Relaxed point defects in Be4MoN4 (P63mc)

Each is one defect in a periodic cell, named by the atoms that it adds and removes. Nearby atoms may have rearranged, and its site needn't be the most stable one. Unless it was free, the lattice is the bulk crystal's, which may come from another functional.

One Mo vacancy (Be72Mo17N72, charge -1, atomic moments summing to 0.9 μB), loosely relaxed in r2SCAN:
161
Lattice="8.5203 0 0 4.2602 7.3788 0 0 0 19.7518" pbc="T T T"
N 2.838 1.638 0.014
N 5.679 1.638 0.015
N 8.519 1.637 0.021
N 4.259 4.096 0.015
N 7.098 4.095 0.013
N 9.94 4.095 0.014
N 5.677 6.556 0.014
N 8.519 6.556 0.008
N 11.36 6.555 0.015
Mo 1.419 0.818 1.255
Mo 4.259 0.818 1.251
Mo 7.1 0.818 1.255
Mo 2.839 3.278 1.254
Mo 5.679 3.278 1.253
Mo 8.519 3.278 1.254
Mo 4.259 5.738 1.253
Mo 7.099 5.737 1.25
Mo 9.939 5.737 1.251
N 2.833 1.631 2.658
N 5.672 1.631 2.658
N 8.512 1.632 2.664
N 4.253 4.091 2.658
N 7.092 4.091 2.658
N 9.932 4.091 2.658
N 5.673 6.55 2.658
N 8.512 6.55 2.656
N 11.352 6.55 2.658
Be 2.847 0.004 3.432
Be 5.688 0.005 3.433
Be 1.433 2.468 3.43
Be 4.269 2.464 3.432
Be 7.1 2.467 3.431
Be 2.847 4.925 3.432
Be 5.689 4.924 3.432
Be 8.527 4.923 3.433
Be 4.266 7.376 3.431
N 0.002 0.003 5.067
N 2.843 0.001 5.067
N 5.681 0 5.067
N 1.421 2.46 5.067
N 4.262 2.46 5.065
N 7.104 2.459 5.068
N 2.842 4.92 5.065
N 5.683 4.92 5.065
N 8.523 4.921 5.068
Be 2.846 1.643 5.21
Be 5.685 1.643 5.221
Be 8.526 1.644 5.164
Be 4.266 4.103 5.213
Be 7.107 4.104 5.22
Be 9.946 4.104 5.213
Be 5.687 6.563 5.216
Be 8.526 6.562 5.204
Be 11.365 6.562 5.221
Be 2.839 0.006 6.763
Be 5.683 0.002 6.761
Be 8.524 0.01 6.759
Be 4.261 2.46 6.756
Be 7.112 2.456 6.761
Be 9.937 2.456 6.762
Be 2.842 4.919 6.756
Be 5.683 4.921 6.756
Be 8.525 4.915 6.764
N 2.847 1.644 7.43
N 5.686 1.644 7.421
N 4.269 4.106 7.423
N 7.109 4.105 7.424
N 9.947 4.105 7.429
N 5.689 6.565 7.423
N 8.527 6.564 7.444
N 11.366 6.564 7.419
N 8.528 1.645 7.468
Be 1.407 0.828 8.293
Be 4.264 0.824 8.273
Be 7.115 0.827 8.287
Be 2.841 3.28 8.256
Be 5.692 3.279 8.253
Be 8.522 3.263 8.295
Be 7.108 5.745 8.268
Be 9.945 5.742 8.271
Be 4.265 5.752 8.253
N 1.498 0.751 9.913
N 4.26 0.812 9.914
N 7.008 0.758 9.897
N 2.825 3.269 9.875
N 5.713 3.251 9.874
N 8.507 3.375 9.917
N 7.113 5.745 9.905
N 9.932 5.741 9.91
N 4.255 5.788 9.874
Mo 2.82 1.629 11.114
Mo 5.706 1.61 11.098
Mo 4.271 4.105 11.1
Mo 7.165 4.098 11.097
Mo 9.915 4.085 11.115
Mo 5.718 6.614 11.091
Mo 11.34 6.594 11.092
Mo 8.525 6.563 11.158
N 4.269 0.833 12.511
N 2.863 3.295 12.485
N 5.692 3.281 12.477
N 7.107 5.744 12.521
N 9.953 5.744 12.515
N 4.267 5.757 12.475
N 1.499 0.77 12.583
N 7.023 0.773 12.591
N 8.518 3.371 12.58
Be 8.516 0.106 13.201
Be 7.193 2.399 13.203
Be 9.832 2.396 13.208
Be 2.821 0.001 13.315
Be 5.701 0.009 13.312
Be 4.262 2.433 13.269
Be 5.693 4.926 13.261
Be 8.514 4.901 13.315
Be 11.339 4.932 13.268
N 8.519 0.005 14.89
Be 1.422 0.81 14.936
Be 7.089 0.811 14.924
N 4.26 2.458 14.907
N 7.105 2.455 14.89
N 9.934 2.455 14.888
Be 8.515 3.283 14.943
N 2.84 4.919 14.906
N 5.679 4.918 14.903
N 8.52 4.926 14.95
N 7.107 7.373 14.95
N 9.932 7.373 14.95
Be 2.827 3.27 14.974
Be 5.688 3.27 14.98
Be 4.257 5.748 14.977
Be 4.257 0.812 15.091
Be 7.098 5.736 15.083
Be 9.934 5.737 15.089
Be 2.817 0.01 16.619
Be 5.702 0.011 16.618
Be 8.516 0.018 16.586
Be 7.115 2.443 16.586
Be 9.923 2.447 16.586
Be 4.258 2.475 16.603
Be 2.854 4.908 16.603
Be 5.663 4.909 16.601
Be 8.519 4.893 16.619
N 1.41 0.817 17.325
N 4.255 0.822 17.299
N 7.1 0.817 17.328
N 2.835 3.274 17.306
N 5.675 3.274 17.305
N 8.516 3.268 17.323
N 4.255 5.734 17.307
N 7.089 5.73 17.299
N 9.942 5.73 17.299
Be 2.829 1.645 18.115
Be 5.683 1.644 18.115
Be 8.516 1.634 18.124
Be 4.256 4.095 18.12
Be 7.09 4.083 18.113
Be 9.942 4.083 18.114
Be 5.664 6.555 18.114
Be 8.517 6.555 18.105
Be 11.368 6.556 18.116

One interstitial N atom (Be72Mo18N73, charge +1), loosely relaxed in r2SCAN:
163
Lattice="8.5203 0 0 4.2602 7.3788 0 0 0 19.7518" pbc="T T T"
N 2.831 1.644 0.004
N 5.668 1.644 0
N 8.511 1.642 0
N 4.249 4.102 0.002
N 7.091 4.103 0
N 9.932 4.104 0
N 5.671 6.562 0.003
N 8.509 6.561 0.002
N 11.352 6.561 -0.001
Mo 1.412 0.826 1.236
Mo 4.248 0.822 1.235
Mo 7.087 0.824 1.23
Mo 2.828 3.287 1.238
Mo 5.671 3.286 1.233
Mo 8.512 3.284 1.233
Mo 4.249 5.743 1.237
Mo 7.089 5.744 1.236
Mo 9.931 5.746 1.235
N 2.825 1.633 2.646
N 5.667 1.64 2.632
N 8.496 1.638 2.632
N 4.246 4.106 2.642
N 7.085 4.097 2.637
N 9.921 4.109 2.638
N 5.668 6.561 2.647
N 8.499 6.561 2.647
N 11.343 6.565 2.634
Be 2.839 0.012 3.413
Be 5.673 0.018 3.394
Be 8.513 0.012 3.388
Be 4.267 2.467 3.371
Be 7.09 2.476 3.405
Be 9.919 2.472 3.361
Be 5.703 4.932 3.391
Be 8.492 4.935 3.395
Be 11.354 4.957 3.373
N 5.667 0.017 5.031
N 8.51 0.012 5.024
N 4.263 2.495 4.998
N 7.087 2.464 5.047
N 9.902 2.494 4.976
Be 4.253 4.135 5.019
Be 9.934 4.132 5.031
N 5.675 4.928 5.031
N 8.507 4.93 5.036
N 11.35 4.945 5.011
N 2.826 0.016 5.081
Be 8.506 1.65 5.106
Be 2.821 1.685 5.103
Be 5.669 1.654 5.142
Be 5.657 6.567 5.111
Be 8.527 6.571 5.139
Be 11.351 6.588 5.131
Be 7.094 4.104 5.177
Be 5.679 0.015 6.719
Be 8.504 0.011 6.713
Be 7.1 2.442 6.748
Be 4.332 2.63 6.684
Be 9.841 2.566 6.653
Be 5.638 4.907 6.738
Be 8.545 4.892 6.736
Be 11.358 4.981 6.688
Be 7.073 7.088 6.728
N 2.825 2.081 7.097
N 5.647 1.646 7.437
N 8.56 1.631 7.432
N 7.109 4.069 7.433
N 5.658 6.482 7.425
N 8.537 6.497 7.42
N 11.356 6.589 7.41
N 9.952 4.148 7.459
N 4.266 4.169 7.465
N 2.881 1.123 7.945
Be 1.349 0.603 8.344
Be 7.116 0.81 8.267
Be 8.54 3.235 8.29
Be 5.701 3.251 8.293
Be 2.869 3.607 8.323
Be 7.113 5.606 8.304
Be 4.291 5.734 8.259
Be 9.935 5.75 8.264
Be 4.391 0.687 8.375
N 7.113 0.803 9.909
N 2.858 3.257 9.9
N 5.699 3.256 9.921
N 8.532 3.258 9.916
N 4.271 5.721 9.905
N 7.116 5.714 9.92
N 9.953 5.721 9.905
N 1.404 0.781 9.953
N 4.32 0.777 9.975
Mo 4.275 4.074 11.149
Mo 9.958 4.076 11.149
Mo 11.373 6.533 11.144
Mo 2.857 1.612 11.155
Mo 5.7 1.613 11.169
Mo 8.529 1.621 11.158
Mo 7.118 4.075 11.157
Mo 5.691 6.529 11.16
Mo 8.54 6.526 11.168
N 7.123 0.803 12.549
N 2.861 3.261 12.538
N 5.701 3.267 12.549
N 8.543 3.266 12.548
N 4.277 5.72 12.545
N 9.964 5.719 12.546
N 1.44 0.804 12.552
N 4.28 0.803 12.56
N 7.119 5.718 12.553
Be 1.422 2.435 13.329
Be 4.262 2.435 13.33
Be 7.106 2.438 13.333
Be 2.842 4.894 13.326
Be 5.683 4.889 13.33
Be 8.522 4.888 13.331
Be 4.26 7.353 13.329
Be 7.102 7.354 13.333
Be 9.946 7.353 13.332
N 1.424 2.444 14.949
N 4.264 2.444 14.95
N 2.844 4.903 14.948
N 4.264 7.362 14.95
N 7.104 2.444 14.951
N 5.683 4.903 14.95
N 8.524 4.903 14.951
N 7.104 7.362 14.952
N 9.945 7.362 14.95
Be 1.42 0.801 15.091
Be 4.261 0.801 15.089
Be 7.101 0.801 15.098
Be 2.84 3.261 15.097
Be 5.68 3.261 15.099
Be 8.522 3.261 15.102
Be 4.26 5.72 15.094
Be 7.101 5.72 15.094
Be 9.941 5.72 15.096
Be 1.422 2.445 16.628
Be 4.26 2.445 16.628
Be 7.101 2.447 16.629
Be 2.841 4.906 16.627
Be 5.681 4.907 16.628
Be 8.521 4.908 16.629
Be 4.262 7.366 16.628
Be 7.101 7.367 16.628
Be 9.94 7.366 16.628
N 1.416 0.805 17.306
N 4.256 0.805 17.306
N 7.096 0.805 17.302
N 2.836 3.264 17.303
N 5.676 3.265 17.303
N 8.517 3.264 17.302
N 4.256 5.724 17.304
N 7.096 5.724 17.305
N 9.937 5.724 17.303
Be 2.836 1.629 18.12
Be 5.674 1.629 18.117
Be 8.517 1.629 18.117
Be 4.255 4.089 18.118
Be 7.095 4.09 18.117
Be 9.937 4.089 18.117
Be 5.676 6.549 18.119
Be 8.515 6.55 18.118
Be 11.356 6.549 18.116

One interstitial N atom (Be72Mo18N73, charge -1), loosely relaxed in r2SCAN:
163
Lattice="8.5203 0 0 4.2602 7.3788 0 0 0 19.7518" pbc="T T T"
Mo 1.385 0.794 1.06
Mo 4.294 0.798 1.056
Mo 2.84 3.314 1.054
Mo 7.097 0.812 1.215
Mo 5.68 3.276 1.215
Mo 8.517 3.273 1.212
Mo 4.259 5.732 1.214
Mo 7.1 5.735 1.212
Mo 9.931 5.726 1.212
N 2.838 1.636 2.055
N 5.63 1.629 2.602
N 8.555 1.63 2.606
N 4.23 4.054 2.603
N 7.093 4.09 2.635
N 9.956 4.054 2.606
N 11.349 6.547 2.621
N 5.694 6.586 2.608
N 8.493 6.588 2.607
Be 0.073 0.04 3.394
Be 5.624 0.035 3.389
N 2.841 1.638 3.388
Be 7.109 2.438 3.398
Be 2.844 4.852 3.389
Be 5.668 4.935 3.399
Be 8.543 4.931 3.4
Be 4.275 2.467 3.58
Be 9.928 2.471 3.589
Be 7.105 7.359 3.592
N 0.006 0 5.054
N 5.678 0.001 5.054
Be 2.847 1.642 5.121
N 7.102 2.455 5.054
Be 7.104 4.1 5.137
N 2.842 4.913 5.054
N 5.679 4.918 5.054
N 8.524 4.918 5.054
Be 11.365 6.56 5.076
N 4.307 2.484 5.196
N 9.896 2.485 5.2
N 7.102 7.323 5.201
Be 5.695 1.641 5.255
Be 8.515 1.641 5.266
Be 4.27 4.109 5.257
Be 9.941 4.109 5.265
Be 5.68 6.55 5.268
Be 8.531 6.551 5.266
Be 2.843 0.011 6.807
Be 1.433 2.452 6.807
Be 4.255 2.453 6.804
Be 7.101 2.47 6.758
Be 5.693 4.91 6.758
Be 8.512 4.911 6.758
Be 11.364 4.947 6.756
Be 9.969 7.364 6.756
Be 12.757 7.363 6.757
N 7.106 4.101 7.449
N 2.846 1.641 7.533
N 5.702 1.634 7.457
N 8.511 1.634 7.456
N 4.268 4.118 7.457
N 9.945 4.119 7.455
N 5.672 6.551 7.456
N 8.541 6.55 7.456
N 11.367 6.561 7.461
Be 1.421 0.818 8.27
Be 4.27 0.819 8.27
Be 7.106 0.823 8.262
Be 2.847 3.284 8.27
Be 5.692 3.283 8.26
Be 8.518 3.284 8.258
Be 4.268 5.738 8.262
Be 7.105 5.732 8.258
Be 9.943 5.739 8.262
N 1.419 0.816 9.899
N 4.269 0.816 9.899
N 7.104 0.817 9.897
N 2.845 3.283 9.899
N 5.684 3.278 9.892
N 8.525 3.278 9.891
N 4.262 5.738 9.897
N 7.104 5.738 9.891
N 9.944 5.738 9.897
Mo 2.843 1.637 11.126
Mo 5.682 1.637 11.128
Mo 8.521 1.636 11.127
Mo 4.263 4.098 11.128
Mo 7.102 4.098 11.124
Mo 9.944 4.097 11.127
Mo 5.679 6.556 11.127
Mo 8.522 6.558 11.127
Mo 11.361 6.557 11.129
N 1.429 0.823 12.522
N 4.268 0.824 12.522
N 7.109 0.824 12.524
N 2.849 3.282 12.522
N 5.69 3.283 12.524
N 8.529 3.283 12.524
N 4.269 5.742 12.525
N 7.109 5.742 12.524
N 9.948 5.742 12.524
Be 2.834 -0.001 13.293
Be 1.421 2.446 13.293
Be 4.246 2.445 13.293
Be 7.095 2.447 13.285
Be 2.833 4.905 13.292
Be 5.672 4.912 13.285
Be 8.517 4.912 13.285
Be 4.258 7.372 13.293
Be 9.93 7.372 13.293
N 4.261 2.456 14.907
N 7.098 2.456 14.904
N 9.936 2.456 14.907
N 2.838 4.917 14.906
N 5.679 4.914 14.904
N 8.518 4.914 14.904
N 4.256 7.373 14.907
N 7.098 7.372 14.907
N 9.941 7.373 14.907
Be 5.675 3.272 15.033
Be 8.515 3.272 15.035
Be 7.095 5.731 15.036
Be 1.413 0.811 15.097
Be 4.256 0.811 15.098
Be 7.095 0.811 15.059
Be 2.835 3.274 15.096
Be 4.254 5.732 15.057
Be 9.936 5.732 15.059
Be 4.277 2.466 16.576
Be 7.097 2.47 16.576
Be 9.918 2.466 16.575
Be 5.69 4.907 16.576
Be 8.506 4.907 16.575
Be 11.358 4.919 16.581
Be 7.098 7.351 16.576
Be 9.943 7.37 16.581
Be 12.772 7.37 16.581
N 1.406 0.807 17.209
N 4.259 0.807 17.208
N 7.093 0.81 17.243
N 2.832 3.278 17.208
N 5.679 3.274 17.249
N 8.507 3.273 17.248
N 4.253 5.73 17.243
N 7.093 5.724 17.247
N 9.933 5.73 17.241
Be 2.835 1.633 17.983
Be 5.701 1.642 18.07
Be 8.491 1.64 18.07
Be 4.276 4.11 18.071
Be 7.097 4.094 18.109
Be 9.915 4.108 18.069
Be 5.669 6.528 18.07
Be 8.519 6.527 18.069
Be 11.355 6.551 18.102
N 2.837 1.634 19.56
N 5.733 1.658 19.683
N 8.464 1.652 19.683
N 4.305 4.13 19.683
N 7.099 4.097 19.732
N 9.892 4.126 19.681
N 5.667 6.5 19.682
N 8.525 6.501 19.68
N 11.355 6.552 19.729

One interstitial N atom (Be72Mo18N73, charge -3), loosely relaxed in r2SCAN:
163
Lattice="8.5203 0 0 4.2602 7.3788 0 0 0 19.7518" pbc="T T T"
N 4.26 4.122 -0.001
N 7.098 4.121 0.001
N 9.933 4.124 0
Mo 1.415 0.845 1.23
Mo 4.26 0.842 1.23
Mo 7.094 0.84 1.228
Mo 2.835 3.304 1.229
Mo 5.679 3.306 1.234
Mo 8.518 3.304 1.236
Mo 4.259 5.762 1.233
Mo 7.095 5.763 1.238
Mo 9.934 5.766 1.234
N 8.498 1.649 2.617
N 2.831 1.663 2.603
N 5.684 1.65 2.615
N 4.251 4.131 2.614
N 7.091 4.117 2.631
N 9.931 4.133 2.615
N 5.665 6.581 2.622
N 8.516 6.582 2.623
N 11.352 6.574 2.634
Be 5.699 0.013 3.442
Be 8.516 0.01 3.441
Be 2.85 0.06 3.425
Be 4.289 2.511 3.385
Be 7.107 2.502 3.428
Be 9.931 2.509 3.384
Be 11.37 4.948 3.447
Be 5.703 4.97 3.43
Be 8.516 4.971 3.431
N 4.339 2.536 4.949
N 9.869 2.535 4.948
N 2.842 0.053 5.007
N 7.104 2.487 5.048
N 5.706 4.978 5.034
N 8.502 4.978 5.036
N 5.689 0.024 5.059
N 8.517 0.023 5.058
N 11.364 4.929 5.063
Be 5.696 1.67 5.167
Be 8.517 1.669 5.157
Be 2.848 1.766 5.235
Be 7.108 4.134 5.233
Be 4.3 4.158 5.215
Be 9.914 4.156 5.214
Be 5.707 6.613 5.239
Be 8.505 6.614 5.247
Be 11.366 6.561 5.323
Be 2.838 0.186 6.722
Be 4.292 2.537 6.666
Be 9.917 2.529 6.666
Be 5.707 4.956 6.748
Be 5.672 0.038 6.767
Be 8.535 0.036 6.765
Be 7.105 2.469 6.769
Be 2.846 4.79 6.809
Be 8.503 4.956 6.75
N 2.85 1.876 6.869
N 5.697 1.658 7.437
N 8.522 1.655 7.442
N 7.109 4.128 7.4
N 4.354 4.154 7.357
N 9.862 4.152 7.36
N 5.688 6.594 7.389
N 8.529 6.595 7.386
N 11.368 6.563 7.405
Be 4.238 5.687 8.241
Be 9.973 5.683 8.241
Be 7.103 5.834 8.245
Be 7.105 0.839 8.284
Be 5.66 3.297 8.254
Be 8.551 3.295 8.253
Be 1.337 0.659 8.41
Be 4.341 0.662 8.405
Be 2.84 2.636 8.403
N 2.839 1.099 8.863
N 7.1 0.79 9.939
N 8.524 3.249 9.919
N 2.846 3.317 9.912
N 5.679 3.253 9.919
N 4.239 5.677 9.902
N 7.101 5.716 9.902
N 9.958 5.669 9.905
N 1.08 0.659 9.99
N 4.607 0.663 9.985
Mo 2.839 1.486 10.839
Mo 7.103 4.077 11.146
Mo 5.727 1.612 11.2
Mo 8.47 1.608 11.207
Mo 4.245 4.054 11.177
Mo 9.951 4.051 11.171
Mo 5.638 6.48 11.172
Mo 8.563 6.481 11.162
Mo 11.361 6.508 11.174
N 1.477 0.814 12.509
N 4.22 0.811 12.51
N 7.104 0.799 12.628
N 5.703 3.287 12.59
N 8.512 3.283 12.593
N 4.264 5.719 12.602
N 7.108 5.708 12.578
N 9.945 5.718 12.592
N 2.84 3.33 12.723
Be 2.839 0.022 13.272
Be 1.479 2.411 13.259
Be 4.192 2.411 13.26
Be 7.094 2.474 13.316
Be 2.838 4.902 13.33
Be 5.682 4.891 13.309
Be 8.512 4.893 13.304
Be 4.262 7.345 13.305
Be 9.926 7.35 13.303
Be 2.836 3.29 14.836
N 0.007 0.002 14.944
N 5.673 0.002 14.942
N 1.422 2.454 14.93
N 4.258 2.454 14.93
N 7.1 2.461 14.949
N 8.52 4.916 14.95
N 7.1 7.376 14.936
Be 7.096 0.816 15
Be 5.668 3.27 15.009
Be 8.526 3.27 14.997
N 5.681 4.916 14.951
N 11.36 4.936 14.974
Be 7.098 5.736 15.016
Be 1.422 0.82 15.071
Be 4.251 0.82 15.071
Be 4.259 5.737 15.066
Be 9.935 5.737 15.068
Be 5.684 0.011 16.618
Be 8.513 0.011 16.619
Be 1.445 2.487 16.598
Be 4.229 2.487 16.598
Be 7.101 2.465 16.613
Be 2.839 4.893 16.62
Be 5.685 4.913 16.62
Be 8.513 4.91 16.618
Be 7.098 7.375 16.616
N 1.417 0.823 17.296
N 4.253 0.823 17.295
N 7.095 0.823 17.313
N 5.673 3.282 17.315
N 8.518 3.282 17.318
N 4.259 5.743 17.311
N 7.095 5.739 17.318
N 9.931 5.743 17.309
N 2.835 3.283 17.351
Be 2.835 1.656 18.116
Be 5.669 1.657 18.11
Be 8.522 1.657 18.112
Be 4.253 4.1 18.124
Be 7.096 4.105 18.122
Be 9.937 4.099 18.124
Be 5.675 6.559 18.116
Be 8.516 6.558 18.115
Be 11.356 6.562 18.115
N 2.837 1.658 19.746
N 5.675 1.663 19.745
N 8.516 1.662 19.746
N 5.678 6.581 19.748
N 8.513 6.579 19.748
N 11.357 6.576 19.748

One interstitial Be atom (Be73Mo18N72, charge +2), loosely relaxed in r2SCAN:
163
Lattice="8.5203 0 0 4.2602 7.3788 0 0 0 19.7518" pbc="T T T"
N 2.838 1.638 0.007
N 5.677 1.637 0.005
N 8.519 1.637 0.004
N 4.257 4.097 0.005
N 7.098 4.097 0.002
N 9.939 4.097 0.005
N 5.678 6.558 0.005
N 8.519 6.558 0.005
N 11.358 6.557 0.007
Mo 1.421 0.821 1.241
Mo 4.258 0.82 1.242
Mo 7.1 0.821 1.241
Mo 2.839 3.278 1.241
Mo 5.68 3.279 1.238
Mo 8.519 3.28 1.237
Mo 4.26 5.738 1.24
Mo 7.1 5.739 1.237
Mo 9.938 5.738 1.241
N 5.672 1.637 2.647
N 8.513 1.637 2.647
N 4.255 4.09 2.647
N 7.092 4.092 2.645
N 9.929 4.09 2.648
N 5.676 6.551 2.647
N 8.509 6.551 2.648
N 2.832 1.633 2.665
N 11.352 6.552 2.655
Be 0.024 0.015 3.384
Be 5.668 0.014 3.383
Be 4.279 2.472 3.402
Be 7.106 2.47 3.407
Be 9.932 2.471 3.402
Be 2.845 4.903 3.384
Be 5.691 4.921 3.407
Be 8.52 4.92 3.406
Be 7.105 7.368 3.402
N -0.001 0 5.019
N 5.684 -0.001 5.019
Be 2.845 1.644 5.04
N 7.102 2.46 5.048
N 5.681 4.921 5.048
N 8.522 4.921 5.047
N 11.362 4.923 5.019
Be 11.365 6.563 4.993
N 2.842 0.006 5.054
Be 5.685 1.643 5.134
Be 8.525 1.643 5.137
N 1.425 2.459 5.054
N 4.258 2.459 5.053
Be 4.265 4.103 5.137
Be 9.945 4.103 5.133
Be 5.685 6.563 5.137
Be 8.525 6.563 5.132
Be 7.105 4.103 5.164
Be 2.844 0.005 6.74
Be 7.104 2.45 6.729
Be 1.425 2.462 6.74
Be 4.26 2.46 6.742
Be 5.674 4.929 6.729
Be 8.533 4.928 6.728
Be 11.362 4.99 6.673
Be 10.001 7.347 6.673
Be 12.727 7.348 6.675
N 5.697 1.628 7.432
N 8.515 1.63 7.429
N 4.258 4.122 7.431
N 7.106 4.104 7.435
N 9.952 4.122 7.431
N 5.668 6.562 7.429
N 8.544 6.561 7.431
N 11.367 6.564 7.443
N 2.846 1.647 7.491
Be 1.219 0.705 8.2
Be 4.481 0.697 8.203
Be 7.107 0.822 8.245
Be 5.701 3.294 8.248
Be 8.51 3.296 8.25
Be 2.843 3.53 8.2
Be 4.263 5.746 8.245
Be 7.108 5.725 8.25
Be 9.95 5.746 8.246
Be 2.85 1.646 9.097
N 7.104 0.826 9.896
N 1.482 0.857 9.87
N 4.21 0.852 9.868
N 2.843 3.221 9.868
N 5.684 3.284 9.892
N 8.528 3.285 9.893
N 4.268 5.741 9.896
N 7.107 5.743 9.893
N 9.943 5.744 9.894
Mo 8.52 1.65 11.124
Mo 5.688 1.651 11.125
Mo 4.269 4.101 11.125
Mo 7.103 4.099 11.13
Mo 9.945 4.103 11.129
Mo 5.69 6.557 11.125
Mo 8.521 6.558 11.129
Mo 11.366 6.56 11.131
Mo 2.849 1.641 11.265
N 1.413 0.819 12.545
N 4.287 0.821 12.544
N 7.111 0.831 12.509
N 2.852 3.305 12.543
N 5.686 3.286 12.514
N 8.535 3.286 12.512
N 4.273 5.746 12.51
N 9.948 5.746 12.511
N 7.111 5.751 12.512
Be 7.092 2.45 13.332
Be 5.669 4.914 13.333
Be 8.516 4.914 13.334
Be 11.351 4.914 13.333
Be 9.932 7.371 13.334
Be 12.774 7.373 13.333
Be 4.284 2.47 13.352
Be 9.902 2.467 13.351
Be 7.09 7.34 13.351
N 7.097 2.456 14.943
N 5.676 4.917 14.943
N 8.518 4.917 14.943
N 11.357 4.918 14.945
N 9.938 7.375 14.945
N 12.776 7.375 14.944
N 4.259 2.458 14.952
N 9.935 2.458 14.952
N 7.097 7.374 14.952
Be 1.413 0.814 15.117
Be 4.255 0.814 15.115
Be 7.094 0.813 15.119
Be 2.834 3.275 15.115
Be 5.677 3.275 15.137
Be 8.511 3.275 15.136
Be 4.253 5.734 15.119
Be 7.094 5.73 15.136
Be 9.935 5.734 15.121
Be 2.837 -0.001 16.636
Be 1.419 2.455 16.636
Be 4.254 2.455 16.637
Be 7.097 2.452 16.634
Be 5.673 4.918 16.634
Be 8.52 4.918 16.634
Be 11.357 4.916 16.632
Be 9.937 7.375 16.632
Be 12.776 7.375 16.632
N 1.412 0.812 17.297
N 4.253 0.812 17.297
N 7.092 0.812 17.294
N 2.832 3.273 17.298
N 5.673 3.273 17.289
N 8.512 3.273 17.289
N 4.252 5.732 17.294
N 7.092 5.731 17.289
N 9.933 5.732 17.294
Be 2.835 1.635 18.128
Be 5.674 1.633 18.125
Be 8.516 1.633 18.125
Be 4.252 4.095 18.126
Be 7.095 4.095 18.122
Be 9.938 4.095 18.125
Be 5.673 6.556 18.125
Be 8.517 6.556 18.125
Be 11.355 6.554 18.127
